Relaxed surfaces of LaCuSi (P63/mmc)

Miller indices refer to the conventional cell with roughly a = 4.3 Å, c = 8.2 Å. A slab's termination, or an adsorbate's site, needn't be the most stable one. Unless it was free, the lattice is the bulk crystal's, which may come from another functional.

A (0001) slab with La beyond the crystal's formula (Cu3La4Si3), relaxed in r2SCAN:
10
Lattice="4.2291 0 0 -2.1146 3.6625 0 0 0 28.113" pbc="T T F"
La 0 0 7.897
Cu 0 2.442 9.657
Si 2.115 1.221 9.849
La 0 0 11.983
Cu 2.115 1.221 14.056
Si 0 2.442 14.056
La 0 0 16.13
Si 2.115 1.221 18.264
Cu 0 2.442 18.456
La 0 0 20.216

A (0001) slab with Cu2 beyond the crystal's formula (Cu8La6Si6), relaxed in r2SCAN:
20
Lattice="4.2291 0 0 0 7.325 0 0 0 28.113" pbc="T T F"
La 2.115 3.6 7.999
Cu 0 0.035 9.044
Cu 0 2.424 9.714
Si 0 4.945 9.698
Cu 2.115 6.11 9.679
Si 2.115 1.17 9.817
La 2.115 3.674 11.944
La 0 0.009 12.05
Cu 2.115 1.242 14.056
Si 0 2.471 14.056
Cu 0 4.878 14.056
Si 2.115 6.089 14.056
La 0 0.009 16.063
La 2.115 3.674 16.169
Si 2.115 1.17 18.296
Cu 0 2.424 18.399
Si 0 4.945 18.414
Cu 2.115 6.11 18.434
Cu 0 0.035 19.069
La 2.115 3.6 20.114
